Relaxed structures from a DFT study of an O vacancy near the interface of HfO2/SiO2 on Si(110)

They can include metastable forms and reference structures, such as a clean host or a free molecule. Learned potentials proposed many of the starting structures, and made any amorphous part.

A periodic cell (H4Hf34O129Si122, charge +1, net moment 1 μB), relaxed in r2SCAN:
289
Lattice="10.8885 0 0 0 11.549 0 -0.6497 0.8591 35.8661" pbc="T T T"
Si 2.364 5.861 0.172
Si 7.978 6.025 0.227
Si 2.506 9.88 0.247
Si 6.723 3.975 0.31
Si 1.15 7.921 0.31
Si 6.664 7.998 0.255
Si 7.871 10.049 0.347
Si 6.467 0.386 0.531
Si 2.547 2.15 0.458
Si 8.066 2.065 0.503
Si 1.063 3.954 0.529
Si 1.194 0.242 0.558
Si 3.885 5.989 2.08
Si 5.316 4.097 2.248
Si 9.283 6.007 2.24
Si 5.259 7.938 2.183
Si 3.843 9.831 2.222
Si 10.677 7.94 2.266
Si 9.286 9.878 2.276
Si 5.137 0.236 2.4
Si 9.386 2.129 2.412
Si 3.889 2.211 2.367
Si 10.645 4.085 2.432
Si 10.716 0.201 2.45
Si 2.541 6.026 4.111
Si 6.587 0.225 4.243
Si 6.606 4.11 4.213
Si 7.953 6.034 4.187
Si 1.135 7.929 4.199
Si 6.564 7.933 4.166
Si 2.511 9.835 4.193
Si 7.941 9.847 4.215
Si 1.191 0.227 4.316
Si 2.49 2.199 4.261
Si 7.931 2.158 4.251
Si 1.153 4.131 4.294
Si 5.218 0.249 6.144
Si 5.226 4.111 6.127
Si 3.858 6.031 6.098
Si 9.295 6.04 6.125
Si 5.222 7.946 6.106
Si 10.679 7.943 6.139
Si 3.871 9.865 6.128
Si 10.662 0.245 6.186
Si 3.87 2.186 6.162
Si 9.307 2.181 6.174
Si 10.661 4.121 6.202
Si 9.3 9.862 6.152
Si 7.918 6.048 8.034
Si 6.543 7.957 8.05
Si 1.148 0.256 8.083
Si 6.568 0.263 8.062
Si 2.5 2.192 8.084
Si 7.937 2.189 8.1
Si 1.142 4.119 8.122
Si 6.57 4.111 8.06
Si 2.513 6.031 8.068
Si 1.159 7.965 8.054
Si 2.51 9.887 8.065
Si 7.917 9.873 8.077
Si 9.33 6.081 9.907
Si 5.191 0.272 9.966
Si 10.64 0.252 9.964
Si 3.815 2.201 10.038
Si 9.339 2.197 10.01
Si 5.221 4.103 9.998
Si 10.648 4.152 10.039
Si 3.839 6.009 10.044
Si 5.166 7.968 9.975
Si 10.685 7.99 9.965
Si 3.826 9.905 10.032
Si 9.286 9.887 10.001
Si 6.6 0.301 11.826
Si 6.76 4.126 11.793
Si 7.977 6.112 11.788
Si 6.574 7.984 11.843
Si 2.307 2.236 11.894
Si 7.998 2.156 11.94
Si 1.18 7.946 11.871
Si 1.037 11.81 11.903
Si 2.478 6.016 12.013
Si 2.444 9.928 11.982
Si 7.951 9.905 11.96
Si 0.965 4.143 12.072
Si 5.315 4.193 13.547
Si 5.118 0.52 13.59
Si 3.791 2.424 13.629
Si 9.197 6.101 13.767
Si -0.15 7.885 13.761
Si 5.238 8.107 13.763
Si 3.989 10.058 13.767
Si 3.981 6.072 13.86
Si 9.388 9.76 13.878
Si 10.625 11.819 13.861
Si 10.336 4.076 13.997
Si 9.095 2.01 14.051
H 5.839 0.72 14.851
H 8.235 6.269 14.896
O 0.85 0.554 15.092
O 6.173 8.443 15.077
O 3.273 2.826 15.182
O 5.614 4.029 15.214
O 0.771 7.929 15.164
O 8.658 9.277 15.297
O 8.19 1.624 15.415
O 3.456 5.516 15.365
O 3.639 10.107 15.388
O 0.194 4.304 15.486
Si 4.099 4.076 15.881
Si 7.192 9.292 15.982
O 6.887 10.88 16.14
Si 7.649 0.679 16.633
Si 0.863 8.644 16.594
O 0.216 10.139 16.631
Si 0.906 11.628 16.638
Si 3.289 10.085 16.937
Si -0.172 4.466 17.016
O 2.376 8.754 17.152
O 2.417 11.437 17.224
O 9.354 5.299 17.341
O 7.102 8.591 17.426
O 4.096 3.924 17.478
O 6.56 1.454 17.57
O 8.879 11.79 17.622
O 10.544 3.001 17.738
O 0.052 7.836 17.711
O 1.038 5.183 17.837
O 4.452 9.991 18.063
Si 8.588 5.812 18.651
O 7.008 5.976 18.658
Si 6.614 1.826 19.143
O 2.012 2.365 19.079
Si 0.421 2.642 19.095
O 8.975 7.376 19.113
Si 10.518 7.926 19.245
O 7.341 3.239 19.323
Hf 6.878 8.104 19.272
Hf 3.775 3.63 19.381
Si 1.219 5.41 19.428
Hf 9.331 11.207 19.442
O 4.69 7.831 19.612
Si 4.308 9.449 19.596
O 5.121 1.997 19.833
O 2.736 5.36 19.834
O 8.037 9.716 19.788
O -0.141 1.362 19.928
O 7.468 0.69 19.977
O 8.99 5.054 20.045
O 0.466 6.728 19.992
O -0.293 9.366 19.98
O 0.409 4.048 20.103
O 2.957 9.947 20.279
O 5.656 9.873 20.429
O 5.04 4.847 20.499
Hf 7.002 4.613 20.699
O 6.748 6.787 21.028
Hf 1.804 1.336 21.181
O 3.146 2.858 21.211
Hf 4.572 6.676 21.452
Hf 7.117 10.789 21.521
O 9.204 11.273 21.509
Hf 10.058 4.783 21.853
O 6.461 3.095 22.04
O 3.108 7.938 22.013
O 0.836 11.118 21.99
Hf 4.721 2.067 22.123
O 9.635 7.351 22.114
O 3.318 11.971 22.064
Hf 10.105 9.393 22.221
Hf 2.566 9.94 22.269
O 8.103 5.062 22.528
O 7.911 9.189 22.503
O 5.794 11.876 22.565
O 9.57 3.002 22.664
O 0.731 5.447 22.718
O 1.115 2.092 22.838
O 3.513 5.562 22.806
Hf 7.781 7.152 22.833
O 1.001 8.722 23.023
O 5.668 7.417 23.125
Hf 10.198 0.885 23.204
Hf 1.853 6.9 23.442
Hf 7.675 2.974 23.713
O 8.312 1.071 23.763
O 3.81 2.9 23.785
O 3.884 9.943 23.835
O 9.824 10.48 23.863
O 6.044 4.688 24.439
Hf 4.074 4.827 24.573
O 6.414 10.037 24.645
Hf 5.101 11.595 24.582
O 6.085 1.858 24.682
Hf 4.968 8.433 24.71
Hf 1.997 2.247 24.778
O 8.363 6.769 24.767
O 3.392 7.085 24.833
O 0.248 1.106 24.996
O 3.251 0.71 25.267
O 2.124 4.243 25.286
O 0.706 6.668 25.286
Hf 8.383 10.389 25.46
O 8.004 3.492 25.642
Hf 7.199 5.416 26.038
O 9.918 9.173 26.015
O 5.901 7.035 26.055
Hf 9.879 7.277 26.112
O 8.916 11.949 26.436
O 5.46 11.772 26.626
Hf 6.47 2.3 26.682
O 3.919 5.398 26.679
O 4.606 9.225 26.663
Hf 1.777 5.631 26.838
O 1.66 1.972 26.884
Hf -0.043 12.008 27.025
O 4.432 2.517 27.145
O 7.483 9.634 27.085
O 8.649 6.09 27.318
Hf 3.33 0.725 27.41
O 6.243 4.248 27.366
O 1.778 10.79 27.377
Hf 4.504 7.312 27.528
O 0.182 4.58 27.568
O 2.499 7.531 27.602
O -0.014 7.295 27.941
Hf 5.88 10.148 27.979
Hf 1.139 9.002 28.259
Hf 4.439 4.121 28.417
O -0.395 1.69 28.453
O 6.829 1.763 28.515
O 2.494 4.483 28.475
O -0.499 10.391 28.458
Hf 1.068 2.977 28.715
Hf 9.811 5.603 28.986
O 5.451 8.457 28.987
O 4.382 11.39 28.993
O 4.923 6.002 29.064
O 2.674 1.749 29.245
O 7.966 11.283 29.474
O 8.276 4.582 29.725
Si 9.418 10.582 29.755
Si 7.31 1.165 29.922
O 0.222 4.287 30.134
O 1.721 8.927 30.077
O 8.994 9.125 30.21
O 4.683 3.24 30.307
Hf 4.124 1.083 30.597
O 8.378 2.143 30.611
O 9.779 6.754 30.587
Hf 5.367 7.139 30.693
O 10.262 11.413 30.844
O 6.059 0.879 30.894
Si 8.182 3.693 31.067
O 7.235 7.382 31.131
Si 8.773 7.862 31.176
O 3.979 8.337 31.353
Si 2.385 8.423 31.493
O 0.397 2.235 31.588
Si 0.059 3.83 31.706
Si 5.185 3.975 31.72
O 4.81 5.52 31.738
O 6.787 3.832 31.859
O 1.782 6.971 31.88
Si -0.296 0.83 32.088
O 9.396 4.042 32.102
O 3.261 11.711 32.091
O 1.095 4.598 32.673
O 9.072 8.377 32.678
O 2.001 9.436 32.679
O 4.408 3.022 32.8
O 9.238 1.099 32.919
O 0.797 11.684 33.03
Si 2.239 10.973 33.117
Si 1.261 6.152 33.169
O -0.217 6.591 33.626
Si 9.578 7.695 34.038
Si 4.317 3.032 34.438
Si 8.94 1.156 34.501
O 2.238 6.399 34.458
O 2.694 10.955 34.68
O 8.367 6.949 34.809
O 8.12 2.498 34.912
O 2.772 3.064 34.907
O 5.083 4.394 34.906
H 5.102 8.852 34.935
O 8.164 11.336 34.912
O 4.995 1.67 35.003
O -0.627 8.836 34.956
O -0.51 1.27 35.191
H -0.533 4.642 35.256

A periodic cell (H4Hf34O129Si122, charge +1, net moment 1 μB), relaxed in r2SCAN:
289
Lattice="10.8885 0 0 0 11.549 0 -0.6497 0.8591 35.8661" pbc="T T T"
Si 2.388 5.872 0.152
Si 2.534 9.887 0.235
Si 6.745 3.988 0.338
Si 8.008 6.025 0.265
Si 1.165 7.934 0.301
Si 6.697 8.004 0.255
Si 7.893 10.064 0.341
Si 6.484 0.407 0.524
Si 8.094 2.076 0.507
Si 2.574 2.164 0.462
Si 1.086 3.968 0.53
Si 1.221 0.253 0.557
Si 3.91 5.999 2.073
Si 5.292 7.942 2.178
Si 3.868 9.839 2.221
Si 5.344 4.103 2.27
Si 9.319 6.017 2.269
Si 10.715 7.947 2.275
Si 9.318 9.889 2.273
Si 5.167 0.241 2.403
Si 9.424 2.134 2.415
Si 3.917 2.219 2.374
Si 10.683 4.09 2.443
Si 10.759 0.203 2.459
Si 2.583 6.029 4.111
Si 6.622 0.232 4.246
Si 6.645 4.117 4.227
Si 7.994 6.038 4.21
Si 1.174 7.936 4.207
Si 6.6 7.942 4.16
Si 2.555 9.836 4.201
Si 7.983 9.852 4.215
Si 1.231 0.233 4.325
Si 2.533 2.199 4.271
Si 7.975 2.159 4.257
Si 1.194 4.136 4.304
Si 5.276 4.111 6.141
Si 3.901 6.035 6.098
Si 9.342 6.045 6.144
Si 5.269 7.943 6.101
Si 10.726 7.946 6.15
Si 3.915 9.872 6.138
Si 5.268 0.249 6.158
Si 10.711 0.244 6.194
Si 3.916 2.191 6.17
Si 9.352 2.185 6.184
Si 10.71 4.119 6.218
Si 9.343 9.867 6.155
Si 6.596 7.958 8.036
Si 1.201 0.262 8.088
Si 6.617 0.266 8.082
Si 2.557 2.19 8.091
Si 7.993 2.185 8.117
Si 1.192 4.118 8.142
Si 6.623 4.114 8.073
Si 2.563 6.028 8.071
Si 7.978 6.042 8.057
Si 1.209 7.972 8.065
Si 2.568 9.885 8.084
Si 7.97 9.87 8.083
Si 9.4 6.075 9.926
Si 10.7 0.242 9.966
Si 5.251 0.271 9.994
Si 3.873 2.208 10.046
Si 9.387 2.194 10.038
Si 5.287 4.102 10.014
Si 3.892 6.011 10.041
Si -0.144 7.988 9.981
Si 5.232 7.958 9.958
Si 9.336 9.893 10.01
Si -0.174 4.136 10.074
Si 3.887 9.904 10.056
Si 6.834 4.132 11.806
Si 8.093 6.091 11.832
Si 6.689 7.965 11.78
Si 6.641 0.306 11.877
Si 2.351 2.231 11.878
Si 1.233 7.949 11.889
Si 1.095 11.804 11.9
Si 8.066 2.148 11.984
Si 2.528 6.004 12.006
Si 2.518 9.911 12.015
Si 8.021 9.909 11.977
Si 1.008 4.142 12.126
Si 5.365 4.172 13.537
Si 5.142 0.514 13.643
Si 3.817 2.426 13.62
Si 5.381 8.061 13.681
Si 4.04 6.085 13.825
Si 9.291 6.106 13.839
Si -0.066 7.904 13.805
Si 4.102 9.995 13.789
Si 9.473 9.787 13.891
Si -0.179 11.841 13.868
Si 9.145 2.01 14.112
Si 10.431 4.077 14.126
H 5.823 0.812 14.907
H 8.305 6.286 14.942
O 6.391 8.375 14.926
O 0.973 0.593 15.033
O 3.286 2.864 15.145
O 5.636 4.042 15.197
O 0.869 8.026 15.175
O 3.505 5.549 15.316
O 8.784 9.336 15.327
O 8.196 1.565 15.407
O 3.924 9.764 15.41
O 0.318 4.306 15.578
Si 4.117 4.106 15.869
Si 7.282 9.252 15.948
O 6.875 10.822 16.075
Si 7.624 0.619 16.63
Si 0.928 8.716 16.635
O 0.381 10.247 16.646
Si 1.157 11.688 16.585
Si 3.467 9.984 16.929
O 2.72 11.418 16.944
Si -0.074 4.338 17.144
O 2.439 8.753 17.203
O 7.164 8.489 17.341
O 4.083 3.963 17.446
O 9.419 5.14 17.383
O 6.522 1.41 17.531
O 8.833 11.695 17.604
O -0.299 2.832 17.677
O 0.017 7.917 17.669
O 1.069 5.075 18.013
O 4.561 9.96 18.12
Si 0.637 1.645 18.255
O 7.063 5.814 18.606
Si 8.651 5.647 18.691
O 2.006 2.208 18.967
Si 6.529 1.765 19.124
O 8.997 7.242 19.078
Hf 6.871 7.865 19.169
Si 10.495 7.905 19.219
O 7.345 3.115 19.364
Hf 3.668 3.667 19.352
Hf 9.134 11.065 19.465
O -0.044 0.883 19.567
Si 1.232 5.408 19.614
O 4.793 7.876 19.638
Si 4.254 9.458 19.657
O 5.023 2.022 19.761
O 7.269 0.547 19.945
O 2.813 5.495 19.855
O 10.393 9.354 19.935
O 7.734 9.557 19.858
O 0.55 6.845 19.984
O 9.003 4.936 20.103
O 2.752 9.768 20.113
O 0.557 4.21 20.465
O 5.032 4.748 20.491
Hf 7.002 4.504 20.743
O 5.247 10.076 20.77
Hf 1.607 1.439 21.048
O 6.724 6.675 20.994
O 2.995 2.926 21.133
Hf 4.499 6.608 21.415
O 9.062 11.248 21.488
Hf 6.928 10.733 21.609
O 3.174 12.002 21.77
Hf 10.101 4.593 21.926
Hf 4.583 2.068 21.989
O 3.095 7.928 21.998
O 0.73 11.163 21.977
O 6.389 3.021 22.064
O 9.554 7.403 22.066
Hf 2.498 9.967 22.124
Hf 10.008 9.386 22.205
O 8.085 4.981 22.538
O 7.808 9.172 22.578
O 5.661 11.973 22.62
O 9.445 2.817 22.686
O 1.016 2.125 22.816
O 3.417 5.539 22.786
Hf 7.75 7.09 22.802
O 0.956 8.741 22.922
O 0.543 5.501 22.956
O 5.616 7.366 23.082
Hf 10.153 0.828 23.222
Hf 1.789 6.942 23.436
O 3.757 2.856 23.723
Hf 7.583 2.858 23.748
O 3.789 9.985 23.744
O 8.231 0.909 23.862
O 9.797 10.439 23.869
O 5.982 4.65 24.441
Hf 4.018 4.801 24.53
Hf 4.887 8.457 24.606
O 6.295 10.089 24.609
Hf 4.974 11.638 24.571
Hf 1.905 2.263 24.732
O 8.342 6.718 24.745
O 6.057 1.836 24.788
O 3.335 7.089 24.819
O 0.188 1.105 25.001
O 3.131 0.737 25.247
O 2.077 4.248 25.259
O 0.679 6.779 25.342
Hf 8.286 10.513 25.392
O 7.964 3.485 25.638
Hf 7.158 5.419 26.002
O 5.866 7.052 25.985
O 9.741 9.213 26.009
Hf 9.802 7.328 26.115
O 8.867 12.009 26.473
O 3.889 5.389 26.639
O 4.517 9.211 26.581
O 5.272 11.781 26.63
Hf 6.448 2.316 26.734
Hf 1.745 5.652 26.79
O 1.592 2.021 26.873
Hf -0.112 12.042 27.044
O 7.375 9.796 27.053
O 4.4 2.542 27.168
O 8.582 6.121 27.321
Hf 3.252 0.769 27.398
O 6.232 4.253 27.391
Hf 4.458 7.313 27.447
O 1.738 10.813 27.367
O 0.137 4.643 27.556
O 2.446 7.526 27.593
Hf 5.735 10.178 27.905
O -0.122 7.39 27.98
Hf 1.12 9.022 28.254
Hf 4.394 4.156 28.404
O 6.8 1.634 28.524
O -0.434 1.73 28.482
O 2.455 4.535 28.463
O -0.504 10.436 28.47
Hf 1.033 3.022 28.686
O 5.35 8.479 28.928
Hf 9.771 5.654 28.967
O 4.899 6.034 29.018
O 4.295 11.411 29.005
O 2.632 1.812 29.247
O 8.022 11.274 29.642
O 8.252 4.604 29.719
Si 9.489 10.616 29.818
Si 7.3 1.142 29.966
O 0.195 4.319 30.125
O 1.733 8.966 30.071
O 4.676 3.272 30.304
O 9.181 9.139 30.297
Hf 4.1 1.117 30.571
O 8.338 2.171 30.629
O 9.746 6.717 30.648
Hf 5.35 7.199 30.622
O 6.024 0.894 30.921
O -0.503 11.449 30.873
O 7.217 7.498 31.043
Si 8.166 3.725 31.064
Si 8.777 7.874 31.188
O 3.988 8.385 31.37
Si 2.394 8.477 31.482
O 0.423 2.289 31.632
Si 0.048 3.876 31.693
Si 5.183 4.031 31.697
O 4.813 5.576 31.7
O 6.781 3.884 31.875
O 1.789 7.026 31.885
Si -0.24 0.876 32.114
O 9.386 4.063 32.106
O 3.266 11.769 32.109
O 1.09 4.644 32.664
O 8.995 8.338 32.729
O 1.993 9.487 32.673
O 4.413 3.101 32.811
O 9.269 1.116 32.926
Si 2.26 11.015 33.123
O 0.828 11.756 33.113
Si 1.281 6.188 33.156
O -0.178 6.631 33.669
Si 9.579 7.694 34.063
Si 4.339 3.076 34.433
Si 8.952 1.178 34.495
O 2.269 6.41 34.455
O 2.74 10.955 34.691
O 8.126 2.518 34.911
O 2.796 3.094 34.924
O 5.099 4.427 34.946
O 8.418 6.91 34.878
H 5.137 8.841 34.936
O 8.174 11.358 34.91
O 5.015 1.71 35.009
O 10.245 8.855 34.983
O -0.525 1.298 35.239
H -0.519 4.638 35.269

A periodic cell (H4Hf34O129Si122, charge +2), relaxed in r2SCAN:
289
Lattice="10.8885 0 0 0 11.549 0 -0.6497 0.8591 35.8661" pbc="T T T"
Si 2.323 5.86 0.181
Si 7.94 6.022 0.206
Si 6.615 7.989 0.25
Si 6.684 3.971 0.295
Si 1.114 7.921 0.315
Si 2.47 9.878 0.251
Si 7.822 10.039 0.34
Si 2.504 2.145 0.444
Si 6.423 0.377 0.531
Si 8.022 2.057 0.496
Si 1.019 3.949 0.522
Si 1.153 0.236 0.555
Si 3.839 5.982 2.084
Si 5.271 4.09 2.235
Si 9.235 6 2.228
Si 5.212 7.928 2.182
Si 3.8 9.824 2.224
Si 10.626 7.934 2.261
Si 9.233 9.87 2.271
Si 5.089 0.231 2.4
Si 10.665 0.193 2.439
Si 9.337 2.122 2.407
Si 3.841 2.206 2.357
Si 10.595 4.077 2.424
Si 2.486 6.016 4.108
Si 6.532 0.218 4.246
Si 2.436 2.19 4.249
Si 7.876 2.15 4.244
Si 6.552 4.101 4.202
Si 7.901 6.024 4.176
Si 1.082 7.919 4.191
Si 6.511 7.922 4.167
Si 2.457 9.825 4.185
Si 7.883 9.838 4.209
Si 1.138 0.218 4.301
Si 1.099 4.121 4.288
Si 5.156 0.24 6.147
Si 5.164 4.1 6.11
Si 3.798 6.019 6.095
Si 9.237 6.027 6.117
Si 5.161 7.933 6.108
Si 10.619 7.931 6.125
Si 9.242 9.849 6.143
Si 3.813 9.854 6.119
Si 10.599 0.234 6.16
Si 3.806 2.176 6.155
Si 9.249 2.171 6.166
Si 10.603 4.11 6.195
Si 6.505 4.098 8.04
Si 7.852 6.033 8.022
Si 1.094 7.947 8.04
Si 2.437 9.874 8.044
Si 1.079 0.244 8.051
Si 6.507 0.249 8.066
Si 2.431 2.178 8.079
Si 7.87 2.18 8.088
Si 1.071 4.11 8.123
Si 2.45 6.017 8.065
Si 6.48 7.944 8.055
Si 7.853 9.857 8.067
Si 10.547 0.24 9.909
Si 9.231 6.074 9.915
Si 10.607 7.966 9.939
Si 5.14 0.252 9.983
Si 3.756 2.179 10.027
Si 9.26 2.19 10.004
Si 5.151 4.081 9.971
Si 10.57 4.147 10.041
Si 3.783 5.993 10.037
Si 5.1 7.955 9.986
Si 3.764 9.89 10.002
Si 9.211 9.862 9.994
Si 6.67 4.101 11.769
Si 7.841 6.105 11.784
Si 1.099 7.893 11.84
Si 0.957 11.818 11.821
Si 7.925 2.141 11.945
Si 2.259 2.223 11.887
Si 6.445 8.004 11.908
Si 2.315 9.906 11.905
Si 6.554 11.806 11.856
Si 2.439 5.998 12.012
Si 7.915 9.861 11.985
Si 0.918 4.133 12.056
Si 5.258 4.192 13.546
Si 5.061 0.495 13.618
Si 3.739 2.413 13.638
Si 9.074 6.023 13.738
Si -0.214 7.721 13.73
Si 3.81 10.101 13.689
Si 10.54 11.822 13.756
Si 3.91 6.056 13.904
Si 5.09 8.151 13.875
Si 9.397 9.684 13.893
Si 9.053 2.02 14.036
Si 10.307 4.057 13.975
H 5.706 0.553 14.938
O 0.88 0.686 14.932
H 8.164 6.212 14.908
O 0.75 7.425 15.108
O 3.255 2.769 15.215
O 5.585 4.001 15.201
O 6.017 8.595 15.164
O 8.61 9.23 15.288
O 8.211 1.642 15.43
O 0.183 4.297 15.446
O 3.409 5.46 15.398
O 3.103 10.477 15.381
O 0.557 9.86 15.84
Si 1.53 11.137 15.841
Si 4.085 4.03 15.904
Si 7.173 9.327 16.023
O 6.951 10.922 16.199
Si 0.996 8.376 16.365
Si 7.756 0.699 16.68
O 2.54 8.512 16.928
Si -0.116 4.459 16.99
Si 3.212 9.978 17.063
O 9.41 5.276 17.355
O 2.127 11.2 17.369
O 4.129 3.88 17.494
O 7.094 8.612 17.454
O 6.681 1.483 17.618
O 9.02 11.784 17.618
O -0.209 2.984 17.703
O 0.113 8.087 17.656
O 1.083 5.241 17.775
O 4.444 9.982 18.057
Si 8.668 5.836 18.662
O 7.089 6.008 18.681
O 2.101 2.367 19.11
Si 0.515 2.662 19.092
O 9.073 7.415 19.054
Si 6.704 1.864 19.188
Si -0.289 8.009 19.2
Hf 6.965 8.124 19.313
O 7.437 3.275 19.361
Hf 3.853 3.645 19.42
Si 1.285 5.449 19.372
Hf 9.403 11.241 19.481
O 4.775 7.868 19.644
Si 4.388 9.471 19.646
O 2.795 5.373 19.788
O 8.117 9.737 19.811
O -0.065 1.382 19.911
O 5.207 2.023 19.859
O 0.574 6.807 19.892
O 7.562 0.722 20.005
O -0.22 9.423 19.979
O 0.47 4.092 20.055
O 9.066 5.114 20.072
O 3.025 9.976 20.287
O 5.74 9.946 20.408
O 5.107 4.893 20.516
Hf 7.069 4.654 20.725
O 6.827 6.821 21.048
Hf 1.869 1.361 21.213
O 3.223 2.883 21.243
Hf 4.641 6.704 21.503
O 9.278 11.302 21.538
Hf 7.193 10.834 21.563
Hf 10.124 4.775 21.861
O 3.171 7.968 22.019
O 0.9 11.141 22.009
O 6.513 3.133 22.059
O 9.706 7.397 22.122
O 3.378 11.993 22.09
Hf 4.782 2.096 22.192
Hf 10.176 9.424 22.243
Hf 2.631 9.966 22.298
O 8.178 5.089 22.546
O 7.968 9.221 22.518
O 5.844 11.889 22.588
O 9.628 3.012 22.679
O 0.797 5.478 22.687
O 3.568 5.587 22.825
O 1.169 2.118 22.861
Hf 7.858 7.184 22.852
O 1.071 8.753 23.046
O 5.738 7.442 23.147
Hf 10.252 0.905 23.239
Hf 1.905 6.922 23.458
O 8.35 1.091 23.749
Hf 7.725 2.994 23.731
O 3.845 2.934 23.822
O 3.942 9.96 23.858
O 9.88 10.493 23.891
O 6.081 4.712 24.453
Hf 4.112 4.862 24.613
Hf 5.155 11.604 24.62
O 6.115 1.882 24.676
Hf 5.031 8.45 24.744
O 6.475 10.047 24.665
Hf 2.046 2.271 24.818
O 8.408 6.795 24.782
O 3.448 7.111 24.837
O 0.291 1.132 25.023
O 3.303 0.724 25.292
O 2.16 4.266 25.317
O 0.755 6.673 25.281
Hf 8.437 10.37 25.498
O 8.039 3.504 25.658
O 9.989 9.172 26.048
Hf 7.236 5.433 26.055
O 5.94 7.049 26.079
Hf 9.932 7.274 26.123
O 8.956 11.949 26.443
Hf 6.495 2.319 26.696
O 3.944 5.43 26.706
O 4.667 9.254 26.685
O 5.534 11.795 26.65
O 1.699 1.981 26.91
Hf 1.799 5.656 26.882
Hf -0.004 12.017 27.048
O 7.532 9.616 27.111
O 4.459 2.533 27.156
O 8.691 6.099 27.328
Hf 3.366 0.733 27.44
O 6.266 4.272 27.369
O 1.807 10.804 27.404
O 0.211 4.572 27.585
Hf 4.543 7.341 27.558
O 2.544 7.567 27.617
O 0.062 7.257 27.935
Hf 5.945 10.166 28.024
Hf 1.16 9.012 28.271
Hf 4.468 4.138 28.433
O -0.365 1.696 28.473
O 6.845 1.82 28.538
O 2.522 4.496 28.501
O -0.488 10.392 28.471
Hf 1.095 2.986 28.738
Hf 9.831 5.596 29.004
O 5.488 8.479 29.019
O 4.421 11.405 29.012
O 4.95 6.019 29.086
O 2.699 1.75 29.266
O 7.955 11.304 29.445
O 8.288 4.593 29.744
Si 9.403 10.586 29.75
Si 7.319 1.19 29.933
O 1.72 8.93 30.092
O 0.235 4.285 30.156
O 8.937 9.139 30.197
O 4.699 3.249 30.314
Hf 4.138 1.092 30.628
O 8.395 2.154 30.625
O 9.798 6.788 30.569
Hf 5.374 7.139 30.725
O 10.234 11.414 30.849
O 6.077 0.893 30.912
Si 8.187 3.702 31.087
O 7.247 7.355 31.157
Si 8.771 7.871 31.172
O 3.976 8.338 31.364
Si 2.383 8.422 31.509
O 0.385 2.231 31.611
Si 0.06 3.826 31.729
Si 5.188 3.977 31.734
O 4.809 5.52 31.762
O 6.79 3.834 31.876
O 1.776 6.971 31.892
Si -0.317 0.825 32.097
O 9.399 4.055 32.121
O 3.253 11.713 32.107
O 1.094 4.598 32.695
O 9.083 8.395 32.667
O 1.999 9.433 32.694
O 4.396 3.006 32.791
O 9.21 1.087 32.919
O 0.777 11.671 33.032
Si 2.225 10.973 33.126
Si 1.248 6.157 33.181
O -0.235 6.594 33.63
Si 9.557 7.7 34.032
Si 4.28 3.021 34.431
Si 8.9 1.143 34.498
O 2.216 6.407 34.476
O 2.669 10.959 34.694
O 8.332 6.961 34.791
O 8.08 2.486 34.91
O 2.732 3.055 34.895
O 5.043 4.384 34.896
H 5.045 8.845 34.937
O 8.118 11.326 34.909
O 4.95 1.659 35.004
O 10.23 8.839 34.96
O -0.551 1.255 35.189
H -0.581 4.644 35.252
